Relaxed point defects in AsS (P21/c)

Each is one defect in a periodic cell, named by the atoms that it adds and removes. Nearby atoms may have rearranged, and its site needn't be the most stable one. Unless it was free, the lattice is the bulk crystal's, which may come from another functional.

One interstitial As atom (As33S32, charge -3), loosely relaxed in r2SCAN+rVV10:
65
Lattice="-3.9226 0 8.9225 -9.2777 0 -8.9596 0 -13.5751 0" pbc="T T T"
S -9.622 -10.456 -6.738
S -7.7 -7.159 -6.393
As -6.412 -11.954 -6.065
S -9.757 -0.073 -5.915
S -7.781 -3.887 -5.613
As -9.732 -7.021 -5.437
As -10.555 -11.711 -5.122
As -9.796 -4.551 -4.88
As -6.179 -9.114 -3.973
As -5.017 -1.928 -3.809
As -6.232 -6.528 -3.54
S -8.171 -9.68 -3.159
S -6.031 -0.08 -3.031
S -8.289 -6.195 -2.924
As -9.331 -1.775 -2.425
S -11.624 -9.932 -2.306
S -4.992 -9.906 -2.229
S -5.702 -3.348 -2.229
S -2.881 -13.075 -1.901
S -9.884 -13.305 -1.649
As -1.72 -8.446 -1.614
S -5.209 -6.618 -1.478
S -11.63 -6.755 -1.443
As -12.088 -13.409 -1.295
S -2.552 -2.894 -1.282
As -8.232 -8.649 -1.105
As -5.466 -0.16 -0.816
As -12.54 -8.672 -0.682
S -10.226 -2.958 -0.723
As -5.78 -8.593 -0.58
As -12.358 -2.351 -0.647
As -4.632 -2.486 -0.37
As -7.332 -1.834 -0.342
As -8.123 -10.963 0.08
As -1.359 -11.293 0.382
As -0.716 -5.016 0.633
As -7.414 -4.89 0.645
S -10.21 -10.728 0.957
S -3.405 -10.624 1.001
As -1.537 -0.212 1.014
As -8.229 -0.123 1.119
S -1.501 -6.963 1.45
S -8.173 -6.904 1.489
As -11.492 -5.163 1.494
As -4.96 -5.083 1.504
S -3.584 -0.247 1.925
S -7.092 -10.325 2.027
S -10.27 -0.494 2.08
S -1.604 -3.719 2.216
S -8.299 -3.738 2.369
S -5.072 -7.087 2.601
As -3.679 -11.789 2.895
S -7.034 -0.084 3.072
S -5.17 -3.883 3.386
As -7.142 -7.045 3.47
As -7.887 -11.661 3.667
As -7.196 -4.551 4.127
As -3.295 -9.026 4.826
As -2.306 -1.974 4.974
S -5.372 -9.62 5.41
As -3.339 -6.526 5.508
S -3.386 -0.054 5.523
As -6.509 -1.38 5.952
S -5.424 -6.428 6.342
S -3.628 -3.196 6.325

One interstitial As atom (As33S32, charge -1), loosely relaxed in r2SCAN+rVV10:
65
Lattice="-3.9226 0 8.9225 -9.2777 0 -8.9596 0 -13.5751 0" pbc="T T T"
S -9.523 -10.48 -6.731
S -7.89 -6.814 -6.194
As -6.249 -11.877 -5.974
S -7.745 -3.243 -6.005
S -9.599 -0.092 -5.907
As -10.082 -7.035 -5.707
As -10.464 -11.739 -5.11
As -10.847 -4.758 -4.985
As -6.056 -9.021 -4.129
As -8.645 -4.056 -4.125
As -5.16 -1.866 -3.842
S -8.054 -9.787 -3.498
As -6.268 -6.556 -3.338
As -9.312 -1.76 -3.193
S -6.073 -13.526 -3.085
S -11.589 -9.856 -2.366
S -4.967 -9.918 -2.371
S -8.322 -6.677 -2.44
S -6.064 -3.123 -2.204
S -3.004 -13.189 -1.899
S -9.461 -12.907 -1.63
As -8.322 -8.733 -1.527
As -1.783 -8.702 -1.536
S -11.872 -6.683 -1.485
S -5.186 -6.782 -1.369
As -5.094 -13.301 -1.078
S -9.505 -2.755 -1.143
As -11.523 -13.208 -1.045
S -3.03 -2.794 -0.997
As -5.897 -8.8 -0.667
As -12.546 -8.684 -0.704
As -11.552 -2.191 -0.475
As -5.107 -2.229 -0.385
As -7.956 -11.345 0.369
As -1.21 -11.343 0.401
As -7.291 -4.954 0.546
As -0.719 -4.889 0.479
S -3.29 -10.729 0.993
As -1.287 -0.272 1.03
As -7.983 -0.226 1.011
S -9.966 -10.649 1.098
S -1.572 -6.874 1.153
S -8.208 -6.878 1.302
As -11.582 -4.956 1.442
As -4.928 -5.166 1.556
S -3.38 -0.351 1.851
S -10.03 -0.31 1.931
S -1.733 -3.636 2.034
S -8.218 -3.681 2.136
S -6.874 -10.451 2.202
S -5.175 -7.178 2.546
As -3.573 -11.925 2.872
S -6.942 -0.09 3.047
As -7.278 -7.085 3.332
S -5.218 -3.993 3.452
As -7.744 -11.71 3.82
As -7.316 -4.561 3.987
As -3.408 -9.066 4.807
As -2.487 -1.873 5.068
S -5.408 -9.82 5.465
As -3.724 -6.577 5.518
S -3.201 -13.449 5.837
As -6.691 -1.617 6.031
S -5.772 -6.661 6.413
S -3.377 -3.078 6.736

One interstitial As atom (As33S32, charge +1), loosely relaxed in r2SCAN+rVV10:
65
Lattice="-3.9226 0 8.9225 -9.2777 0 -8.9596 0 -13.5751 0" pbc="T T T"
S -9.563 -10.498 -7.051
As -6.44 -11.913 -6.071
S -9.708 -0.096 -6.091
S -7.515 -7.746 -5.921
As -9.723 -7.218 -5.681
As -10.438 -11.68 -5.357
S -7.732 -4.192 -5.285
As -9.844 -4.786 -4.882
As -5.829 -9.145 -3.844
As -5.551 -1.836 -3.714
S -7.911 -9.797 -3.327
As -5.995 -6.633 -3.21
As -9.605 -1.598 -3.027
S -6.331 -13.458 -2.945
As -3.12 -1.705 -2.827
S -11.505 -9.828 -2.692
S -8.109 -6.581 -2.468
S -9.772 -13.118 -2.119
S -6.434 -3.098 -2.076
S -4.899 -9.985 -1.992
S -3.231 -13.259 -1.85
S -11.722 -6.627 -1.82
As -8.267 -8.597 -1.468
As -11.881 -13.118 -1.377
S -5.06 -6.77 -1.165
S -9.948 -2.69 -1.099
As -12.398 -8.635 -1.012
As -5.288 -13.309 -0.948
S -3.339 -2.891 -0.93
As -12.027 -2.006 -0.585
As -5.896 -8.731 -0.429
As -5.391 -2.255 -0.287
As -1.382 -11.35 0.157
As -7.977 -11.39 0.41
As -0.461 -4.802 0.593
As -7.608 -4.867 0.825
S -3.401 -10.685 0.857
As -1.499 -0.276 0.889
S -10.047 -10.744 0.957
As -10.632 -6.845 1.111
As -8.102 -0.32 1.1
S -1.073 -6.918 1.151
As -11.311 -4.453 1.43
As -5.149 -5.032 1.594
S -8.324 -6.905 1.659
S -3.548 -0.282 1.803
S -10.205 -0.356 1.867
S -7.02 -10.523 2.244
S -1.508 -3.789 2.291
S -8.4 -3.645 2.515
S -5.337 -7.07 2.618
As -3.612 -11.82 2.777
S -7.13 -0.133 3.117
S -5.234 -3.815 3.471
As -7.985 -11.754 3.851
As -7.116 -6.881 3.952
As -7.234 -4.364 4.297
As -3.368 -9.032 4.522
As -2.7 -1.811 4.928
As -3.48 -6.526 5.155
S -5.391 -9.699 5.261
S -3.562 -13.407 5.572
S -5.535 -6.506 6.128
S -3.682 -2.972 6.574
As -5.578 -8.576 7.175

One interstitial As atom (As33S32, charge -2, atomic moments summing to 0.6 μB), loosely relaxed in r2SCAN+rVV10:
65
Lattice="-3.9226 0 8.9225 -9.2777 0 -8.9596 0 -13.5751 0" pbc="T T T"
S -9.637 -10.461 -6.772
S -7.712 -7.192 -6.34
As -6.432 -11.898 -6.008
S -9.771 -0.065 -5.899
As -9.797 -7.103 -5.521
S -7.817 -3.984 -5.445
As -10.576 -11.69 -5.137
As -9.887 -4.601 -4.862
As -6.009 -9.125 -3.983
As -5.046 -1.936 -3.812
S -8.08 -9.675 -3.351
As -6.056 -6.567 -3.399
S -6.006 -0.055 -3.067
S -8.122 -6.426 -2.623
As -9.38 -1.747 -2.478
S -11.579 -9.879 -2.38
S -5.016 -9.981 -2.16
S -5.784 -3.294 -2.181
S -2.88 -13.113 -1.922
S -9.881 -13.262 -1.709
As -1.703 -8.488 -1.615
S -11.665 -6.703 -1.472
As -8.289 -8.51 -1.423
S -5.055 -6.726 -1.379
As -12.081 -13.361 -1.308
S -2.584 -2.932 -1.288
As -5.417 -0.105 -0.848
As -12.496 -8.663 -0.727
S -10.217 -2.894 -0.722
As -5.916 -8.663 -0.57
As -12.352 -2.301 -0.622
As -7.292 -1.795 -0.456
As -4.631 -2.444 -0.345
As -8.107 -11.084 0.272
As -1.383 -11.307 0.36
As -7.399 -4.842 0.614
As -0.636 -4.99 0.652
S -10.182 -10.669 1.017
S -3.426 -10.632 0.98
As -1.55 -0.218 1.038
As -8.252 -0.136 1.111
S -8.169 -6.876 1.398
S -1.498 -6.944 1.413
As -4.956 -5.039 1.484
As -11.452 -5.174 1.6
S -3.602 -0.246 1.936
S -10.319 -0.396 2.014
S -7.068 -10.381 2.142
S -8.301 -3.72 2.345
S -1.589 -3.744 2.256
S -5.065 -7.072 2.543
As -3.699 -11.777 2.888
S -7.084 -0.089 3.049
As -7.14 -7.047 3.382
S -5.177 -3.873 3.388
As -7.936 -11.698 3.776
As -7.203 -4.557 4.097
As -3.314 -8.987 4.777
As -2.356 -1.953 4.972
S -5.363 -9.643 5.405
As -3.407 -6.491 5.485
S -3.418 -0.026 5.525
As -6.522 -1.422 5.94
S -5.478 -6.452 6.344
S -3.639 -3.166 6.366

One interstitial As atom (As33S32, atomic moments summing to 0.6 μB), loosely relaxed in r2SCAN+rVV10:
65
Lattice="-3.9226 0 8.9225 -9.2777 0 -8.9596 0 -13.5751 0" pbc="T T T"
S -9.516 -10.499 -6.777
S -7.841 -6.908 -6.262
S -7.636 -3.325 -6.054
S -9.601 -0.082 -5.854
As -10.017 -7.12 -5.684
As -10.458 -11.699 -5.129
As -10.663 -4.82 -4.899
As -6.036 -8.996 -4.155
As -8.495 -4.051 -4.169
As -5.222 -1.863 -3.807
S -8.055 -9.718 -3.53
As -6.205 -6.524 -3.365
S -6.073 -13.48 -3.085
As -9.418 -1.583 -2.945
S -8.269 -6.602 -2.487
S -11.563 -9.864 -2.368
S -4.965 -9.89 -2.395
S -6.127 -3.062 -2.135
S -2.99 -13.195 -1.911
S -9.62 -13.09 -1.874
As -8.317 -8.656 -1.566
As -1.762 -8.722 -1.56
S -11.867 -6.689 -1.501
S -5.145 -6.739 -1.391
As -5.072 -13.265 -1.079
As -11.689 -13.227 -1.098
S -3.081 -2.802 -0.965
S -9.654 -2.749 -1.037
As -12.53 -8.69 -0.717
As -5.89 -8.746 -0.703
As -11.732 -2.173 -0.434
As -5.134 -2.179 -0.332
As -1.217 -11.383 0.37
As -7.841 -11.339 0.367
As -0.764 -4.921 0.543
As -7.271 -4.934 0.567
S -9.897 -10.685 0.97
S -3.284 -10.748 0.96
As -7.938 -0.255 1.056
As -1.314 -0.293 1.093
S -1.59 -6.916 1.21
S -8.199 -6.86 1.303
As -11.594 -5.062 1.379
As -4.903 -5.156 1.567
S -3.402 -0.357 1.903
S -10.019 -0.304 1.881
S -1.715 -3.676 2.15
S -6.837 -10.481 2.18
S -8.189 -3.676 2.171
S -5.142 -7.18 2.539
As -10.166 -11.856 2.864
As -3.565 -11.897 2.866
S -6.939 -0.083 3.069
As -7.243 -7.061 3.328
S -5.179 -3.985 3.468
As -7.772 -11.702 3.813
As -7.277 -4.549 4.021
As -3.387 -9.068 4.809
As -2.552 -1.829 5.1
S -5.383 -9.844 5.444
As -3.695 -6.574 5.491
S -3.397 -13.451 5.838
As -6.747 -1.651 6.05
S -5.733 -6.685 6.398
S -3.462 -3.064 6.738
